Relaxed structures: Pm-3m FeCo(110) on Pm-3m KZnF3(110)

2 cells of FeCo(110) on 1 of KZnF3(110), with [1-10] along [001]; the film is strained by +0.9% and +0.9% in the plane and −1.0% along its normal. The learned potential PET-MAD placed the film on the substrate, for up to three pairs of terminations. DFT then relaxed up to 6 Å on each side of the interface, with the rest of the substrate held and the rest of the film rigid, and the same atoms of each slab alone.

The interface (12 Co, 21 F, 12 Fe, 7 K and 7 Zn atoms), relaxed in r2SCAN+rVV10:
59
Lattice="4.0344 0 0 0 5.7055 0 0 0 44.8" pbc="T T F"
F 2.018 4.292 7.024
K 4.034 5.515 8.101
F 4.032 2.564 8.182
Zn 2.015 2.871 8.24
F 2.017 1.279 9.434
F 2.014 4.135 9.783
F 0 0.022 11.03
Zn 2.017 5.703 11.025
K 0 2.811 11.056
F 2.017 1.426 12.461
F 2.017 4.279 12.461
K 0 0 13.887
F 0 2.853 13.887
Zn 2.017 2.853 13.887
F 2.017 1.426 15.313
F 2.017 4.279 15.313
F 0 0 16.74
Zn 2.017 0 16.74
K 0 2.853 16.74
F 2.017 1.426 18.166
F 2.017 4.279 18.166
K 0 0 19.593
F 0 2.853 19.593
Zn 2.017 2.853 19.593
F 2.017 1.426 21.019
F 2.017 4.279 21.019
F 4.027 0.001 22.346
K 4.027 2.851 22.419
Zn 2.009 5.704 22.435
F 2.001 1.424 23.898
F 2.001 4.275 23.894
K 4.033 5.702 24.905
F 4.011 2.853 25.067
Zn 1.986 2.847 25.483
F 2.004 5.69 26.483
Fe 2.624 1.486 27.87
Co 0.605 2.838 27.947
Fe 2.624 4.19 27.87
Co 0.592 5.691 28.031
Fe 0.581 1.412 29.881
Co 2.606 2.838 29.886
Fe 0.581 4.264 29.881
Co 2.603 5.691 29.883
Fe 2.588 1.41 31.876
Co 0.574 2.838 31.881
Fe 2.588 4.265 31.876
Co 0.574 5.691 31.881
Fe 0.575 1.411 33.858
Co 2.592 2.838 33.858
Fe 0.575 4.264 33.858
Co 2.592 5.69 33.858
Fe 2.592 1.411 35.838
Co 0.575 2.838 35.838
Fe 2.592 4.264 35.838
Co 0.575 5.69 35.838
Fe 0.575 1.411 37.818
Co 2.592 2.838 37.818
Fe 0.575 4.264 37.818
Co 2.592 5.69 37.818

The strained slab of Pm-3m FeCo(110) alone (12 Co and 12 Fe atoms), relaxed in r2SCAN+rVV10:
24
Lattice="4.0344 0 0 0 5.7055 0 0 0 23.04" pbc="T T F"
Fe 2.532 1.399 6.552
Co 0.514 2.825 6.63
Fe 2.532 4.251 6.552
Co 0.514 5.678 6.63
Fe 0.514 1.399 8.52
Co 2.531 2.825 8.543
Fe 0.514 4.251 8.52
Co 2.531 5.678 8.543
Fe 2.532 1.399 10.528
Co 0.514 2.825 10.532
Fe 2.532 4.251 10.528
Co 0.514 5.678 10.532
Fe 0.515 1.399 12.51
Co 2.532 2.825 12.51
Fe 0.515 4.251 12.51
Co 2.532 5.678 12.51
Fe 2.532 1.399 14.49
Co 0.515 2.825 14.49
Fe 2.532 4.251 14.49
Co 0.515 5.678 14.49
Fe 0.515 1.399 16.471
Co 2.532 2.825 16.471
Fe 0.515 4.251 16.471
Co 2.532 5.678 16.471
